Relaxed surfaces of FeMn6NbAs2 (P4mm)

Miller indices refer to the conventional cell with roughly a = 3.7 Å, c = 10.2 Å. A slab's termination, or an adsorbate's site, needn't be the most stable one. Unless it was free, the lattice is the bulk crystal's, which may come from another functional.

A (001) slab (2 As, 1 Fe, 6 Mn and 1 Nb atoms, net moment 15 μB), relaxed in r2SCAN with the first 2 atoms held:
10
Lattice="3.7367 0 0 0 3.7367 0 0 0 23.1025" pbc="T T F"
Fe 0 0 11.536
Mn 1.868 1.868 11.521
Mn 1.868 1.868 7.481
As 0 0 7.72
Mn 1.868 0 9.664
Mn 0 1.868 9.664
Mn 1.868 0 13.387
Mn 0 1.868 13.387
As 1.868 1.868 15.33
Nb 0 0 15.354

A (001) slab with H added as an adsorbate (8 As, 4 Fe, 1 H, 24 Mn and 4 Nb atoms, net moment 60.6 μB), relaxed in r2SCAN with the first 24 atoms held:
41
Lattice="7.4734 0 0 0 7.4734 0 0 0 23.1025" pbc="T T F"
Mn 1.868 1.868 6.231
Mn 5.605 1.868 6.231
Mn 1.868 5.605 6.231
Mn 5.605 5.605 6.231
As 0 0 6.47
As 3.737 0 6.47
As 0 3.737 6.47
As 3.737 3.737 6.47
Mn 1.868 0 8.414
Mn 5.605 0 8.414
Mn 0 1.868 8.414
Mn 3.737 1.868 8.414
Mn 1.868 3.737 8.414
Mn 5.605 3.737 8.414
Mn 0 5.605 8.414
Mn 3.737 5.605 8.414
Fe 0 0 10.286
Fe 3.737 0 10.286
Mn 1.868 1.868 10.271
Mn 5.605 1.868 10.271
Fe 0 3.737 10.286
Fe 3.737 3.737 10.286
Mn 1.868 5.605 10.271
Mn 5.605 5.605 10.271
Mn 1.869 0 12.136
Mn 5.604 0 12.136
Mn 0 1.869 12.136
Mn 3.737 1.86 12.145
Mn 1.86 3.737 12.145
Mn 5.613 3.737 12.145
Mn 0 5.604 12.136
Mn 3.737 5.613 12.145
Nb 3.737 0 14.136
As 1.864 1.864 14.071
As 5.609 1.864 14.071
Nb 0 3.737 14.136
Nb 3.737 3.737 14.102
As 1.864 5.609 14.071
As 5.609 5.609 14.071
Nb 0 0 14.245
H 0 0 16.053

A (001) slab (8 As, 4 Fe, 24 Mn and 4 Nb atoms, net moment 60.2 μB), relaxed in r2SCAN with the first 24 atoms held:
40
Lattice="7.4734 0 0 0 7.4734 0 0 0 23.1025" pbc="T T F"
Mn 1.868 1.868 6.231
Mn 5.605 1.868 6.231
Mn 1.868 5.605 6.231
Mn 5.605 5.605 6.231
As 0 0 6.47
As 3.737 0 6.47
As 0 3.737 6.47
As 3.737 3.737 6.47
Mn 1.868 0 8.414
Mn 5.605 0 8.414
Mn 0 1.868 8.414
Mn 3.737 1.868 8.414
Mn 1.868 3.737 8.414
Mn 5.605 3.737 8.414
Mn 0 5.605 8.414
Mn 3.737 5.605 8.414
Fe 0 0 10.286
Fe 3.737 0 10.286
Mn 1.868 1.868 10.271
Mn 5.605 1.868 10.271
Fe 0 3.737 10.286
Fe 3.737 3.737 10.286
Mn 1.868 5.605 10.271
Mn 5.605 5.605 10.271
Mn 1.867 0 12.139
Mn 5.607 0 12.139
Mn 0 1.867 12.139
Mn 3.737 1.867 12.137
Mn 1.867 3.737 12.137
Mn 5.607 3.737 12.137
Mn 0 5.607 12.139
Mn 3.737 5.607 12.137
Nb 0 0 14.116
Nb 3.737 0 14.112
As 1.869 1.869 14.08
As 5.605 1.869 14.08
Nb 0 3.737 14.112
Nb 3.737 3.737 14.11
As 1.869 5.605 14.08
As 5.605 5.605 14.08

A (001) slab with S added as an adsorbate (8 As, 4 Fe, 24 Mn, 4 Nb and 1 S atoms, net moment 61.2 μB), relaxed in r2SCAN with the first 24 atoms held:
41
Lattice="7.4734 0 0 0 7.4734 0 0 0 23.1025" pbc="T T F"
Mn 1.868 1.868 6.231
Mn 5.605 1.868 6.231
Mn 1.868 5.605 6.231
Mn 5.605 5.605 6.231
As 0 0 6.47
As 3.737 0 6.47
As 0 3.737 6.47
As 3.737 3.737 6.47
Mn 1.868 0 8.414
Mn 5.605 0 8.414
Mn 0 1.868 8.414
Mn 3.737 1.868 8.414
Mn 1.868 3.737 8.414
Mn 5.605 3.737 8.414
Mn 0 5.605 8.414
Mn 3.737 5.605 8.414
Fe 0 0 10.286
Fe 3.737 0 10.286
Mn 1.868 1.868 10.271
Mn 5.605 1.868 10.271
Fe 0 3.737 10.286
Fe 3.737 3.737 10.286
Mn 1.868 5.605 10.271
Mn 5.605 5.605 10.271
Mn 1.864 0.003 12.141
Mn 5.621 0.002 12.143
Mn 0.003 1.864 12.141
Mn 3.741 1.866 12.149
Mn 1.866 3.741 12.149
Mn 0.002 5.621 12.143
Mn 5.613 3.739 12.153
Mn 3.739 5.613 12.153
As 5.572 1.791 14.047
As 1.902 1.902 14.036
As 1.791 5.572 14.047
As 5.686 5.686 14.047
Nb 7.394 3.659 14.135
Nb 3.82 3.82 14.09
Nb 3.659 7.394 14.135
Nb 0.091 0.091 14.623
S 0.043 0.043 16.811

A (001) slab with H added as an adsorbate (8 As, 4 Fe, 1 H, 24 Mn and 4 Nb atoms, net moment 60.4 μB), relaxed in r2SCAN with the first 24 atoms held:
41
Lattice="7.4734 0 0 0 7.4734 0 0 0 23.1025" pbc="T T F"
Mn 1.868 1.868 6.231
Mn 5.605 1.868 6.231
Mn 1.868 5.605 6.231
Mn 5.605 5.605 6.231
As 0 0 6.47
As 3.737 0 6.47
As 0 3.737 6.47
As 3.737 3.737 6.47
Mn 1.868 0 8.414
Mn 5.605 0 8.414
Mn 0 1.868 8.414
Mn 3.737 1.868 8.414
Mn 1.868 3.737 8.414
Mn 5.605 3.737 8.414
Mn 0 5.605 8.414
Mn 3.737 5.605 8.414
Fe 0 0 10.286
Fe 3.737 0 10.286
Mn 1.868 1.868 10.271
Mn 5.605 1.868 10.271
Fe 0 3.737 10.286
Fe 3.737 3.737 10.286
Mn 1.868 5.605 10.271
Mn 5.605 5.605 10.271
Mn 0.001 1.866 12.139
Mn 3.734 1.875 12.143
Mn 1.866 3.737 12.135
Mn 5.603 3.738 12.139
Mn 0 5.603 12.135
Mn 3.735 5.596 12.142
Mn 1.859 7.471 12.142
Mn 5.612 7.471 12.143
Nb 0.089 0.086 14.119
As 5.551 1.814 14.066
As 1.929 1.934 14.08
Nb 3.823 3.826 14.119
As 1.805 5.542 14.085
As 5.671 5.666 14.08
Nb 3.649 7.386 14.084
Nb 7.391 3.655 14.238
H 7.317 3.581 16.044

A (001) slab (8 As, 4 Fe, 24 Mn and 4 Nb atoms, net moment 59.7 μB), relaxed in r2SCAN with the first 24 atoms held:
40
Lattice="7.4734 0 0 0 7.4734 0 0 0 23.1025" pbc="T T F"
Mn 1.868 1.868 6.231
Mn 5.605 1.868 6.231
Mn 1.868 5.605 6.231
Mn 5.605 5.605 6.231
As 0 0 6.47
As 3.737 0 6.47
As 0 3.737 6.47
As 3.737 3.737 6.47
Mn 1.868 0 8.414
Mn 5.605 0 8.414
Mn 0 1.868 8.414
Mn 3.737 1.868 8.414
Mn 1.868 3.737 8.414
Mn 5.605 3.737 8.414
Mn 0 5.605 8.414
Mn 3.737 5.605 8.414
Fe 0 0 10.286
Fe 3.737 0 10.286
Mn 1.868 1.868 10.271
Mn 5.605 1.868 10.271
Fe 0 3.737 10.286
Fe 3.737 3.737 10.286
Mn 1.868 5.605 10.271
Mn 5.605 5.605 10.271
Mn 1.868 0 12.134
Mn 5.605 0 12.137
Mn 0 1.869 12.134
Mn 3.737 1.869 12.137
Mn 1.868 3.737 12.136
Mn 5.605 3.737 12.134
Mn 0 5.605 12.136
Mn 3.737 5.605 12.134
Nb 0.119 0.118 14.081
As 5.517 1.781 14.105
As 1.957 1.957 14.106
Nb 7.356 3.619 14.081
Nb 3.854 3.856 14.081
As 1.78 5.517 14.106
As 5.693 5.693 14.106
Nb 3.619 7.356 14.081
